Relaxed structures from a DFT study of these cases:
- Mo(CO)6 adsorbed on a full inhibitor layer of (dimethylamino)dimethyl(octyl)silane (bound by SiMe2(nOct)(NMe2) + H* → SiC10H23* + C2H7N; 2.7 per nm²) on amorphous Al2O3 with 7.2 OH per nm²
- the reaction Mo(CO)6 → Mo(CO)5* + CO at a full inhibitor layer of (dimethylamino)dimethyl(octyl)silane (bound by SiMe2(nOct)(NMe2) + H* → SiC10H23* + C2H7N; 2.7 per nm²) on amorphous Al2O3 with 7.2 OH per nm²
- Mo(CO)6 adsorbed on a full inhibitor layer of (dimethylamino)dimethyl(octyl)silane (bound by SiMe2(nOct)(NMe2) + H* → SiC10H23* + C2H7N; 2.7 per nm²), less one molecule per cell, on amorphous Al2O3 with 7.2 OH per nm²
- the reaction Mo(CO)6 → Mo(CO)5* + CO at a full inhibitor layer of (dimethylamino)dimethyl(octyl)silane (bound by SiMe2(nOct)(NMe2) + H* → SiC10H23* + C2H7N; 2.7 per nm²), less one molecule per cell, on amorphous Al2O3 with 7.2 OH per nm²

They can include metastable forms and reference structures, such as a clean host or a free molecule. Learned potentials proposed many of the starting structures, and made any amorphous part.

A slab (Al36C20H58O61Si2), relaxed in r2SCAN+rVV10 with the first 52 atoms held:
177
Lattice="10.3634 0 0 -0.0736 10.699 0 0 0 32.5" pbc="T T F"
H 0.559 4.656 6
H 9.607 0.713 6.199
H 5.632 10.403 6.731
O 0.467 5.129 6.829
O 9.748 10.666 6.761
H 9.216 6.821 7.071
O 5.081 10.394 7.52
H 5.85 3.325 7.611
H 1.074 0.032 7.696
O 8.667 6.339 7.703
O 9.895 2.857 7.856
O 7.309 9.059 7.923
O 7.394 1.112 8.008
O 5.21 2.731 8.013
O 2.407 3.369 8.13
Al 9.449 4.684 8.081
Al 1.776 5.05 8.104
O 2.843 6.349 8.106
Al 8.641 10.293 8.097
O 1.708 0.529 8.281
Al 1.059 2.227 8.485
Al 5.694 1.061 8.626
O 7.882 4.029 8.639
O 9.609 8.793 8.656
Al 8.473 2.212 8.85
Al 5.698 9.097 8.78
Al 8.071 7.672 8.858
O 3.776 9.044 9.201
Al 3.864 3.176 9.336
O 0.419 4.942 9.326
O 9.387 0.712 9.424
Al 3.141 7.388 9.432
O 4.031 1.361 9.509
O 6.329 7.542 9.528
Al 2.936 10.63 9.5
O 5.972 10.427 9.972
Al 6.879 4.149 10.114
O 0.801 2.328 10.245
O 5.134 4.168 10.174
Al 10.305 8.272 10.16
O 1.593 7.613 10.329
O 9.011 7.104 10.36
O 7.605 2.534 10.503
O 2.728 4.054 10.619
Al 0.226 0.58 10.739
O 4.096 6.629 10.674
Al 0.954 4.024 10.781
O 1.936 10.629 10.955
O 7.274 5.504 11.122
Al 5.875 6.843 11.183
O 9.971 9.604 11.252
Al 4.009 4.947 11.604
Al 5.885 10.123 11.647
Al 8.891 5.934 11.696
O 10.056 4.552 11.952
Al 8.012 1.817 12.088
Al 1.992 7.27 12.084
O 9.74 1.328 12.208
O 6.376 8.451 12.205
O 4.386 10.524 12.518
O 6.893 0.549 12.574
O 2.466 5.643 12.554
O 5.237 5.969 12.618
O 0.268 7.424 12.657
Al 2.545 10.387 12.693
O 4.508 3.562 12.764
Al 10.09 9.123 12.896
O 2.729 8.532 13.077
O 7.621 3.125 13.173
O 2.306 1.415 13.328
O 8.617 5.934 13.506
O 0.865 10.228 13.535
Al 0.387 1.209 13.71
Al 3.491 2.578 13.824
Al 6.004 3.322 13.776
Al 9.687 4.372 13.804
Al 7.07 8.519 13.89
O 8.826 8.591 13.978
Al 5.335 0.222 14.064
O 0.309 2.925 14.316
Al 2.273 5.343 14.296
Al 5.134 6.141 14.323
Al 9.964 7.058 14.446
O 5.064 1.905 14.499
O 0.557 5.532 14.538
H 1.253 3.251 14.651
O 2.62 3.729 14.786
O 3.49 6.553 14.838
O 6.514 7.134 14.804
O 6.628 10.007 14.802
O 9.393 0.943 14.933
O 6.04 4.706 14.904
O 3.883 9.966 14.941
Al 2.853 8.311 14.964
Al 7.63 5.605 15.062
O 0.975 8.078 15.191
O 8.656 4.135 15.329
Al 8.046 10.678 15.711
Al 9.199 2.532 15.866
H 3.9 10.035 15.911
O 8.867 6.691 15.963
H 0.72 8.596 15.968
H 1.594 0.303 16.364
O 7.65 1.601 16.423
H 9.399 6.192 16.598
O 3.128 8.424 16.712
H 8.394 8.614 16.799
O 8.546 9.558 16.899
H 7.088 1.795 17.173
O 10.255 2.711 17.192
H 3.069 2.844 17.178
H 4.243 5.405 17.232
H 1.357 5.893 17.228
C 1.286 0.22 17.414
H 0.317 10.291 17.456
H 5.367 6.666 17.779
H 0.602 7.365 17.821
H 2.021 10.409 17.938
C 4.411 6.173 17.991
Si 3.048 7.465 18.027
Si 0.967 1.92 18.124
C 1.364 6.61 18.062
C 2.607 2.815 18.169
H 2.499 3.846 18.506
H 3.299 2.313 18.853
H 4.513 5.663 18.953
H 0.321 5.035 19.131
C 0.95 5.903 19.364
H 4.276 9 19.527
C 3.314 8.482 19.574
H 9.545 1.601 19.747
H 2.537 9.232 19.733
H 9.683 7.227 19.786
C 0.252 1.811 19.852
H 1.826 5.497 19.885
H 0.314 2.816 20.292
C 0.182 6.81 20.319
H 3.335 7.838 20.458
H 0.515 10.483 20.509
H 0.803 7.666 20.607
H 1.988 0.819 20.697
C 0.897 0.795 20.801
H 9.411 5.254 21.268
H 8.327 8.338 21.266
C 10.075 6.075 21.569
H 7.46 6.841 21.55
H 8.926 1.744 21.903
H 6.353 9.82 21.883
C 8.078 7.605 22.042
H 5.399 8.345 22.01
H 0.576 5.604 22.052
H 8.995 0.046 22.331
C 0.551 1.034 22.272
H 6.767 1.993 22.432
C 9.419 1.031 22.569
H 0.964 2.006 22.571
C 9.349 6.957 22.58
C 6.046 9.026 22.569
H 1.05 0.283 22.895
H 6.628 4.466 22.863
H 10.029 7.743 22.935
H 8.286 3.895 23.018
C 7.257 8.291 23.126
C 7.285 3.819 23.449
H 5.444 9.482 23.358
C 6.786 2.379 23.457
H 9.093 6.355 23.459
H 7.899 8.993 23.671
H 5.748 2.355 23.803
H 6.935 7.543 23.86
C 9.106 1.398 24.014
H 9.563 2.37 24.235
H 7.197 0.436 24.274
C 7.614 1.446 24.343
H 7.334 4.223 24.463
H 9.594 0.682 24.686
H 7.495 1.755 25.388

A slab (Al36C26H58MoO67Si2), relaxed in r2SCAN+rVV10 with the first 52 atoms held:
190
Lattice="10.3634 0 0 -0.0736 10.699 0 0 0 32.5" pbc="T T F"
H 0.559 4.656 6
H 9.607 0.713 6.199
H 5.632 10.403 6.731
O 0.467 5.129 6.829
O 9.748 10.666 6.761
H 9.216 6.821 7.071
O 5.081 10.394 7.52
H 5.85 3.325 7.611
H 1.074 0.032 7.696
O 8.667 6.339 7.703
O 9.895 2.857 7.856
O 7.309 9.059 7.923
O 7.394 1.112 8.008
O 5.21 2.731 8.013
O 2.407 3.369 8.13
Al 9.449 4.684 8.081
Al 1.776 5.05 8.104
O 2.843 6.349 8.106
Al 8.641 10.293 8.097
O 1.708 0.529 8.281
Al 1.059 2.227 8.485
Al 5.694 1.061 8.626
O 7.882 4.029 8.639
O 9.609 8.793 8.656
Al 8.473 2.212 8.85
Al 5.698 9.097 8.78
Al 8.071 7.672 8.858
O 3.776 9.044 9.201
Al 3.864 3.176 9.336
O 0.419 4.942 9.326
O 9.387 0.712 9.424
Al 3.141 7.388 9.432
O 4.031 1.361 9.509
O 6.329 7.542 9.528
Al 2.936 10.63 9.5
O 5.972 10.427 9.972
Al 6.879 4.149 10.114
O 0.801 2.328 10.245
O 5.134 4.168 10.174
Al 10.305 8.272 10.16
O 1.593 7.613 10.329
O 9.011 7.104 10.36
O 7.605 2.534 10.503
O 2.728 4.054 10.619
Al 0.226 0.58 10.739
O 4.096 6.629 10.674
Al 0.954 4.024 10.781
O 1.936 10.629 10.955
O 7.274 5.504 11.122
Al 5.875 6.843 11.183
O 9.971 9.604 11.252
Al 4.009 4.947 11.604
Al 8.884 5.945 11.713
Al 5.904 10.123 11.651
O 10.042 4.553 11.948
Al 8.035 1.813 12.08
Al 1.984 7.266 12.078
O 9.758 1.324 12.212
O 6.386 8.445 12.215
O 2.465 5.645 12.549
O 4.402 10.513 12.525
O 6.921 0.547 12.573
O 5.232 5.974 12.616
O 0.249 7.418 12.644
O 4.531 3.543 12.737
Al 2.555 10.373 12.686
Al 10.087 9.124 12.9
O 2.73 8.521 13.068
O 7.673 3.124 13.179
O 2.323 1.403 13.326
O 8.593 5.939 13.538
O 0.88 10.217 13.522
Al 0.42 1.201 13.707
Al 6.029 3.306 13.744
Al 3.508 2.573 13.804
Al 9.633 4.354 13.794
Al 7.069 8.49 13.902
O 8.824 8.612 14
Al 5.328 0.198 14.086
O 0.295 2.917 14.318
Al 2.26 5.345 14.288
Al 5.137 6.132 14.318
Al 9.955 7.028 14.42
O 5.08 1.894 14.486
O 0.541 5.504 14.521
H 1.253 3.261 14.62
O 2.608 3.722 14.735
O 3.493 6.543 14.849
O 6.646 9.995 14.812
O 6.028 4.683 14.862
O 6.501 7.128 14.853
O 3.897 9.917 14.944
O 9.455 0.914 14.951
Al 2.838 8.298 14.958
O 0.965 8.048 15.142
Al 7.611 5.606 15.218
O 8.664 4.13 15.355
Al 8.07 10.689 15.669
Al 9.261 2.531 15.861
H 3.887 10.053 15.908
O 8.915 6.756 15.977
H 0.8 8.408 16.023
H 1.807 0.547 16.153
O 7.676 1.604 16.363
H 9.447 6.296 16.642
O 2.95 8.433 16.716
H 8.627 8.645 16.694
O 8.575 9.582 16.939
H 6.992 1.854 16.986
H 3.438 2.696 17.065
C 1.567 0.438 17.218
O 10.277 2.725 17.215
H 1.219 6.061 17.223
C 6.903 4.884 17.261
H 0.637 10.46 17.299
O 5.01 0.007 17.549
H 2.534 4.145 17.462
H 4.22 5.69 17.485
H 2.351 10.655 17.683
C 2.762 3.136 17.802
Si 1.205 2.098 17.991
O 6.551 4.086 17.97
H 5.218 7.07 17.975
C 5.857 10.194 18.024
H 0.415 7.367 18.098
Si 2.853 7.639 18.132
C 4.325 6.488 18.225
C 1.241 6.636 18.162
H 3.304 3.213 18.749
Mo 7.538 9.681 19.034
H 0.071 5.093 19.117
C 7.556 7.636 19.076
H 4.485 6.022 19.201
C 7.804 0.98 19.346
C 0.963 5.689 19.344
O 7.698 6.513 19.269
H 1.781 4.967 19.428
H 3.655 9.616 19.409
C 2.88 8.862 19.546
O 7.848 2.089 19.633
H 1.928 9.391 19.642
C 0.763 1.873 19.798
H 0.248 0.906 19.862
H 0.004 2.618 20.058
H 2.793 1.4 20.426
C 9.084 9.505 20.362
H 0.655 7.48 20.507
H 3.079 8.373 20.5
C 0.789 6.411 20.688
C 6.433 9.637 20.654
C 1.904 1.909 20.82
H 2.206 2.951 20.975
H 8.648 4.303 21.082
H 2.901 6.342 21.111
H 6.903 4.373 21.249
H 10.231 6.074 21.17
O 9.787 9.446 21.265
O 5.769 9.602 21.595
C 1.957 6.231 21.657
C 7.841 4.446 21.803
H 1.534 0.172 22.024
H 1.957 5.205 22.042
H 9.765 1.403 22.071
C 1.547 1.258 22.162
H 0.208 3.762 22.167
H 7.921 5.465 22.195
H 1.976 8.24 22.423
H 7.813 2.416 22.527
C 0.207 1.685 22.757
C 1.929 7.219 22.821
H 2.348 1.465 22.882
C 7.9 3.428 22.935
C 0.102 3.171 23.083
H 10.152 7.192 23.103
H 2.827 7.089 23.435
H 7.028 3.565 23.582
H 0.032 1.11 23.674
H 0.948 3.454 23.721
C 0.697 7.102 23.71
C 9.162 3.545 23.792
H 9.232 4.575 24.158
H 0.666 6.102 24.16
H 0.704 9.15 24.341
H 9.055 2.91 24.678
C 0.653 8.158 24.805
H 8.865 8.178 25.06
H 1.547 8.069 25.433
C 9.766 8.056 25.667
H 9.705 7.08 26.154
H 9.747 8.819 26.447

A slab (Al36C25H58MoO66Si2), relaxed in r2SCAN+rVV10 with the first 52 atoms held:
188
Lattice="10.3634 0 0 -0.0736 10.699 0 0 0 32.5" pbc="T T F"
H 0.559 4.656 6
H 9.607 0.713 6.199
H 5.632 10.403 6.731
O 0.467 5.129 6.829
O 9.748 10.666 6.761
H 9.216 6.821 7.071
O 5.081 10.394 7.52
H 5.85 3.325 7.611
H 1.074 0.032 7.696
O 8.667 6.339 7.703
O 9.895 2.857 7.856
O 7.309 9.059 7.923
O 7.394 1.112 8.008
O 5.21 2.731 8.013
O 2.407 3.369 8.13
Al 9.449 4.684 8.081
Al 1.776 5.05 8.104
O 2.843 6.349 8.106
Al 8.641 10.293 8.097
O 1.708 0.529 8.281
Al 1.059 2.227 8.485
Al 5.694 1.061 8.626
O 7.882 4.029 8.639
O 9.609 8.793 8.656
Al 8.473 2.212 8.85
Al 5.698 9.097 8.78
Al 8.071 7.672 8.858
O 3.776 9.044 9.201
Al 3.864 3.176 9.336
O 0.419 4.942 9.326
O 9.387 0.712 9.424
Al 3.141 7.388 9.432
O 4.031 1.361 9.509
O 6.329 7.542 9.528
Al 2.936 10.63 9.5
O 5.972 10.427 9.972
Al 6.879 4.149 10.114
O 0.801 2.328 10.245
O 5.134 4.168 10.174
Al 10.305 8.272 10.16
O 1.593 7.613 10.329
O 9.011 7.104 10.36
O 7.605 2.534 10.503
O 2.728 4.054 10.619
Al 0.226 0.58 10.739
O 4.096 6.629 10.674
Al 0.954 4.024 10.781
O 1.936 10.629 10.955
O 7.274 5.504 11.122
Al 5.875 6.843 11.183
O 9.971 9.604 11.252
Al 4.009 4.947 11.604
Al 8.889 5.934 11.695
Al 5.898 10.131 11.652
O 10.048 4.548 11.948
Al 8.028 1.817 12.084
Al 1.986 7.269 12.08
O 9.755 1.332 12.208
O 6.376 8.448 12.2
O 2.461 5.644 12.547
O 4.395 10.517 12.532
O 6.931 0.539 12.566
O 5.236 5.969 12.62
O 0.256 7.425 12.652
Al 2.545 10.378 12.692
O 4.522 3.557 12.763
Al 10.082 9.128 12.9
O 2.724 8.526 13.073
O 7.646 3.124 13.182
O 2.314 1.407 13.328
O 8.607 5.935 13.508
O 0.868 10.224 13.529
Al 0.402 1.206 13.709
Al 3.495 2.576 13.818
Al 6.017 3.309 13.778
Al 9.666 4.354 13.798
Al 7.06 8.506 13.88
O 8.815 8.606 13.989
Al 5.29 0.195 14.104
O 0.3 2.918 14.324
Al 2.263 5.344 14.289
Al 5.132 6.129 14.326
Al 9.96 7.039 14.423
O 5.064 1.893 14.499
O 0.544 5.514 14.521
H 1.259 3.257 14.641
O 2.602 3.725 14.757
O 3.488 6.544 14.836
O 6.507 7.13 14.811
O 6.614 9.993 14.8
O 9.413 0.926 14.931
O 6.045 4.697 14.904
Al 2.83 8.296 14.963
O 3.852 9.936 14.959
Al 7.628 5.606 15.081
O 0.954 8.056 15.162
O 8.661 4.144 15.346
Al 8.108 0 15.658
Al 9.217 2.534 15.866
H 3.853 10.065 15.926
O 8.875 6.726 15.955
H 0.799 8.411 16.049
H 1.57 0.257 16.313
O 7.635 1.607 16.359
H 9.383 6.24 16.621
H 8.605 8.616 16.591
O 2.97 8.387 16.717
O 8.535 9.54 16.877
H 6.973 1.865 17.003
H 3.312 2.401 17.049
O 10.254 2.659 17.205
H 1.255 5.876 17.214
C 1.358 0.228 17.39
H 4.17 5.421 17.368
H 0.41 10.285 17.539
H 2.573 3.898 17.593
H 5.229 6.815 17.596
O 4.894 10.613 17.553
C 2.72 2.85 17.851
H 2.144 10.455 17.864
C 4.371 6.28 18.013
C 5.794 10.04 17.999
Si 1.087 1.952 18.058
C 1.317 6.472 18.138
H 0.459 7.166 18.124
Si 2.926 7.474 18.064
O 7.613 6.275 18.69
C 7.504 7.414 18.739
H 3.318 2.807 18.766
Mo 7.485 9.466 18.949
H 4.663 5.897 18.993
H 0.423 4.79 19.173
C 7.647 0.764 19.294
C 1.193 5.545 19.364
O 7.583 1.889 19.513
H 2.127 4.987 19.484
H 3.863 9.296 19.476
C 3.051 8.575 19.571
H 2.132 9.141 19.74
C 0.546 1.838 19.849
H -0.001 0.891 19.927
H 10.157 2.613 20.029
C 9.094 9.296 20.202
H 0.89 7.375 20.465
H 3.248 7.994 20.474
H 2.52 1.345 20.618
C 6.453 9.266 20.608
C 0.887 6.303 20.666
H 8.462 4.291 20.817
H 6.714 4.448 20.817
C 1.622 1.888 20.938
H 10.234 6.068 20.998
H 1.94 2.927 21.071
O 9.857 9.268 21.056
H 2.894 6.075 21.399
C 7.6 4.503 21.454
O 5.86 9.138 21.587
H 7.693 5.534 21.811
C 1.875 6.043 21.803
H 9.4 1.426 22.027
H 10.237 3.791 22.122
H 1.173 0.201 22.186
H 7.416 2.509 22.248
H 1.742 5.03 22.195
C 1.171 1.291 22.279
H 1.946 8.062 22.534
C 7.502 3.533 22.625
C 10.153 1.73 22.761
C 1.757 7.059 22.937
H 9.967 7.211 22.904
H 1.917 1.533 23.045
C 10.031 3.225 23.037
H 6.575 3.729 23.173
C 8.672 3.638 23.604
C 0.403 7.058 23.637
H 9.912 1.181 23.679
H 0.452 3.513 23.748
H 2.542 6.874 23.677
H 8.73 4.674 23.957
H 0.225 6.072 24.082
H 0.499 9.108 24.262
H 8.46 3.024 24.486
H 8.497 8.366 24.625
C 0.286 8.131 24.711
C 9.274 8.156 25.364
H 1.058 7.97 25.471
H 9.041 7.192 25.822
H 9.208 8.919 26.142

A slab (Al36C26H58MoO67Si2), relaxed in r2SCAN+rVV10 with the first 52 atoms held:
190
Lattice="10.3634 0 0 -0.0736 10.699 0 0 0 32.5" pbc="T T F"
H 0.559 4.656 6
H 9.607 0.713 6.199
H 5.632 10.403 6.731
O 0.467 5.129 6.829
O 9.748 10.666 6.761
H 9.216 6.821 7.071
O 5.081 10.394 7.52
H 5.85 3.325 7.611
H 1.074 0.032 7.696
O 8.667 6.339 7.703
O 9.895 2.857 7.856
O 7.309 9.059 7.923
O 7.394 1.112 8.008
O 5.21 2.731 8.013
O 2.407 3.369 8.13
Al 9.449 4.684 8.081
Al 1.776 5.05 8.104
O 2.843 6.349 8.106
Al 8.641 10.293 8.097
O 1.708 0.529 8.281
Al 1.059 2.227 8.485
Al 5.694 1.061 8.626
O 7.882 4.029 8.639
O 9.609 8.793 8.656
Al 8.473 2.212 8.85
Al 5.698 9.097 8.78
Al 8.071 7.672 8.858
O 3.776 9.044 9.201
Al 3.864 3.176 9.336
O 0.419 4.942 9.326
O 9.387 0.712 9.424
Al 3.141 7.388 9.432
O 4.031 1.361 9.509
O 6.329 7.542 9.528
Al 2.936 10.63 9.5
O 5.972 10.427 9.972
Al 6.879 4.149 10.114
O 0.801 2.328 10.245
O 5.134 4.168 10.174
Al 10.305 8.272 10.16
O 1.593 7.613 10.329
O 9.011 7.104 10.36
O 7.605 2.534 10.503
O 2.728 4.054 10.619
Al 0.226 0.58 10.739
O 4.096 6.629 10.674
Al 0.954 4.024 10.781
O 1.936 10.629 10.955
O 7.274 5.504 11.122
Al 5.875 6.843 11.183
O 9.971 9.604 11.252
Al 4.009 4.947 11.604
Al 5.886 10.123 11.641
Al 8.889 5.931 11.702
O 10.052 4.544 11.953
Al 8.016 1.817 12.087
Al 1.99 7.272 12.086
O 9.743 1.324 12.215
O 6.375 8.452 12.188
O 4.388 10.532 12.503
O 6.888 0.554 12.578
O 2.468 5.648 12.558
O 5.235 5.967 12.615
O 0.272 7.431 12.676
Al 2.549 10.393 12.695
O 4.524 3.559 12.753
Al 10.09 9.128 12.898
O 2.731 8.537 13.072
O 7.639 3.122 13.18
O 2.304 1.424 13.322
O 8.613 5.928 13.514
O 0.873 10.224 13.543
Al 0.391 1.203 13.719
Al 3.496 2.585 13.809
Al 6.016 3.334 13.776
Al 9.666 4.358 13.812
Al 7.067 8.512 13.866
Al 5.343 0.238 14.042
O 8.816 8.626 13.97
Al 2.262 5.359 14.303
Al 5.132 6.14 14.319
O 0.299 2.912 14.351
O 5.069 1.914 14.497
O 0.544 5.507 14.532
Al 9.963 7.039 14.465
H 1.244 3.252 14.652
O 2.628 3.738 14.766
O 3.492 6.571 14.842
O 6.494 7.148 14.788
O 6.612 9.994 14.788
O 9.395 0.926 14.944
O 6.047 4.714 14.905
Al 2.845 8.325 14.948
O 3.858 10.004 14.908
Al 7.639 5.627 15.104
O 0.996 8.033 15.206
O 8.648 4.135 15.345
Al 8.033 10.659 15.668
Al 9.162 2.521 15.879
O 8.856 6.742 15.946
H 3.804 10.166 15.863
H 0.899 8.18 16.156
H 8.569 7.589 16.348
O 7.601 1.566 16.383
O 3.01 8.493 16.713
O 8.453 9.405 16.794
H 6.955 1.79 17.054
H 2.572 4.178 17.058
H 4.287 5.891 17.148
H 5.735 6.885 17.068
H 2.633 1.321 17.16
O 10.116 2.553 17.284
H 5.822 9.612 17.533
H 8.84 9.631 17.64
H 5.811 4.079 17.7
H 1.257 5.159 17.725
C 4.91 6.58 17.728
C 1.936 4.326 17.933
Si 3.899 8.138 18.026
C 2.162 1.308 18.15
H 7.27 4.999 18.051
H 1.658 0.344 18.263
Si 0.986 2.759 18.312
C 5.098 9.546 18.352
H 4.569 10.5 18.436
C 6.337 4.624 18.497
H 2.575 4.613 18.774
H 2.959 1.361 18.897
C 5.482 5.821 18.922
H 5.364 2.009 19.204
H 2.043 7.122 19.331
H 5.668 9.398 19.274
H 7.541 3.069 19.418
C 2.771 7.921 19.5
C 6.657 3.674 19.65
H 4.659 5.471 19.556
H 6.091 6.481 19.553
H 9.387 4.579 19.671
H 2.223 8.842 19.715
C 5.492 2.752 20.003
H 4.558 3.324 20.028
C 0.32 2.887 20.064
H 9.887 2.145 20.207
H 0.609 5.015 20.253
C 10.163 4.289 20.391
H 3.345 7.662 20.393
H 6.927 4.27 20.531
H 1.113 2.621 20.774
H 4.404 0.343 20.942
H 6.602 1.459 21.325
C 5.67 2.039 21.336
H 8.715 6.352 21.328
O 2.843 4.617 21.559
C 4.505 1.127 21.701
H 3.574 1.705 21.667
C 9.612 4.449 21.802
H 8.711 3.834 21.921
O 5.809 7.957 21.931
H 5.796 2.792 22.126
C 9.304 5.903 22.139
H 10.248 6.465 22.161
C 3.036 5.423 22.346
H -0.024 4.057 22.525
O 1.436 8.957 22.515
C 4.979 7.547 22.601
C 2.162 8.189 22.946
C 4.666 0.496 23.077
H 8.184 8.19 23.111
H 5.496 10.581 23.124
H 3.741 10.559 23.33
H 7.538 5.734 23.352
C 8.568 6.099 23.458
Mo 3.459 6.826 23.78
H 4.749 1.26 23.854
C 8.554 7.55 23.92
H 9.585 7.876 24.109
H 9.027 5.476 24.235
C 4.716 5.454 24.652
H 7.313 9.889 24.838
C 1.905 6.132 24.932
H 6.693 7.458 24.982
O 5.398 4.676 25.134
C 7.722 7.786 25.173
C 3.946 8.201 25.233
O 1.036 5.757 25.571
C 7.721 9.241 25.619
H 8.736 9.584 25.83
H 8.094 7.146 25.981
O 4.223 8.962 26.036
H 7.123 9.39 26.519

A slab (Al36C26H58MoO67Si2), relaxed in r2SCAN+rVV10 with the first 52 atoms held:
190
Lattice="10.3634 0 0 -0.0736 10.699 0 0 0 32.5" pbc="T T F"
H 0.559 4.656 6
H 9.607 0.713 6.199
H 5.632 10.403 6.731
O 0.467 5.129 6.829
O 9.748 10.666 6.761
H 9.216 6.821 7.071
O 5.081 10.394 7.52
H 5.85 3.325 7.611
H 1.074 0.032 7.696
O 8.667 6.339 7.703
O 9.895 2.857 7.856
O 7.309 9.059 7.923
O 7.394 1.112 8.008
O 5.21 2.731 8.013
O 2.407 3.369 8.13
Al 9.449 4.684 8.081
Al 1.776 5.05 8.104
O 2.843 6.349 8.106
Al 8.641 10.293 8.097
O 1.708 0.529 8.281
Al 1.059 2.227 8.485
Al 5.694 1.061 8.626
O 7.882 4.029 8.639
O 9.609 8.793 8.656
Al 8.473 2.212 8.85
Al 5.698 9.097 8.78
Al 8.071 7.672 8.858
O 3.776 9.044 9.201
Al 3.864 3.176 9.336
O 0.419 4.942 9.326
O 9.387 0.712 9.424
Al 3.141 7.388 9.432
O 4.031 1.361 9.509
O 6.329 7.542 9.528
Al 2.936 10.63 9.5
O 5.972 10.427 9.972
Al 6.879 4.149 10.114
O 0.801 2.328 10.245
O 5.134 4.168 10.174
Al 10.305 8.272 10.16
O 1.593 7.613 10.329
O 9.011 7.104 10.36
O 7.605 2.534 10.503
O 2.728 4.054 10.619
Al 0.226 0.58 10.739
O 4.096 6.629 10.674
Al 0.954 4.024 10.781
O 1.936 10.629 10.955
O 7.274 5.504 11.122
Al 5.875 6.843 11.183
O 9.971 9.604 11.252
Al 4.009 4.947 11.604
Al 5.882 10.122 11.64
Al 8.889 5.929 11.702
O 10.055 4.544 11.956
Al 8.014 1.816 12.089
Al 1.994 7.273 12.087
O 9.742 1.325 12.219
O 6.373 8.453 12.186
O 4.386 10.534 12.504
O 6.884 0.551 12.581
O 2.47 5.648 12.56
O 5.236 5.966 12.613
O 0.277 7.434 12.678
Al 2.55 10.397 12.695
O 4.515 3.56 12.76
Al 10.093 9.131 12.897
O 2.733 8.541 13.075
O 7.63 3.117 13.181
O 2.305 1.428 13.332
O 8.617 5.928 13.513
O 0.874 10.227 13.544
Al 0.393 1.207 13.722
Al 3.491 2.593 13.828
Al 6.01 3.334 13.776
Al 9.679 4.366 13.818
Al 7.071 8.516 13.862
Al 5.35 0.241 14.039
O 8.819 8.628 13.964
Al 2.267 5.36 14.307
Al 5.134 6.142 14.315
O 0.302 2.914 14.361
O 5.067 1.913 14.501
O 0.549 5.514 14.537
Al 9.965 7.046 14.465
H 1.241 3.253 14.675
O 2.631 3.747 14.792
O 3.495 6.577 14.842
O 6.499 7.149 14.775
O 6.613 9.992 14.792
O 6.046 4.717 14.899
O 3.867 9.996 14.914
O 9.402 0.923 14.954
Al 2.846 8.329 14.952
Al 7.639 5.627 15.104
O 0.997 8.037 15.212
O 8.651 4.136 15.345
Al 8.033 10.657 15.671
Al 9.159 2.521 15.88
O 8.855 6.749 15.943
H 3.824 10.172 15.866
H 0.918 8.135 16.171
H 8.566 7.595 16.346
O 7.593 1.57 16.371
O 2.997 8.481 16.727
O 8.439 9.408 16.806
H 6.937 1.795 17.033
H 5.823 7.03 17.001
H 4.397 6.008 17.075
H 2.891 2.112 17.224
O 10.115 2.562 17.287
H 5.672 9.864 17.412
H 5.905 4.155 17.524
H 9.018 9.612 17.544
H 7.357 5.133 17.741
C 5.026 6.683 17.67
H 2.59 3.738 17.814
Si 3.95 8.193 18.014
H 0.942 10.466 17.992
C 2.511 2.68 18.079
C 6.49 4.708 18.271
C 5.022 9.714 18.281
H 4.397 10.605 18.413
Si 0.751 2.204 18.504
C 5.645 5.868 18.805
C 0.706 0.36 18.861
H 3.173 2.494 18.93
H 7.822 3.143 18.937
H 5.535 2.182 19.11
H 9.645 4.812 19.108
H 10.066 0.046 19.172
H 5.674 9.63 19.153
C 7.002 3.748 19.343
H 4.851 5.478 19.45
H 6.282 6.498 19.434
H 2.349 6.942 19.425
H 0.965 5.066 19.499
C 2.905 7.878 19.529
H 1.382 0.109 19.685
H 2.184 8.681 19.694
C 5.925 2.828 19.908
C 0.036 4.622 19.881
C 0.224 3.113 20.059
H 5.07 3.424 20.247
H 7.443 4.33 20.163
H 8.911 6.995 20.321
H 9.654 2.671 20.434
H 3.526 7.795 20.425
H 0.274 7.265 20.457
H 7.191 1.276 20.712
H 0.972 2.927 20.842
C 9.775 6.836 20.98
H 4.87 0.469 21.053
C 6.417 1.97 21.066
C 10.01 5.341 21.168
O 6.392 8.261 21.211
O 3.152 4.833 21.448
H 8.777 9.402 21.414
H 9.115 4.87 21.596
H 0.154 9.403 21.623
C 5.307 1.186 21.758
H 6.909 2.617 21.805
H 0.442 5.192 21.91
H 4.499 1.877 22.029
C 5.791 7.692 21.999
C 3.726 5.528 22.15
C 9.578 9.109 22.106
C 9.576 7.596 22.286
H 8.868 1.058 22.522
H 0.241 0.944 22.796
H 8.642 7.277 22.77
H 6.526 10.46 22.76
C 5.797 0.461 23.005
H 0.017 7.324 22.982
O 2.48 8.993 23.125
C 9.627 0.688 23.215
C 3.269 8.18 23.262
C 9.431 9.882 23.411
Mo 4.726 6.745 23.472
H 4.92 10.601 23.488
C 6.218 5.339 23.623
H 6.198 1.168 23.736
O 7.054 4.566 23.699
H 8.465 9.642 23.872
H 10.196 9.539 24.116
H 9.512 1.232 24.155
C 5.688 7.934 24.844
C 3.678 5.857 25.001
O 6.22 8.595 25.607
O 3.099 5.372 25.856
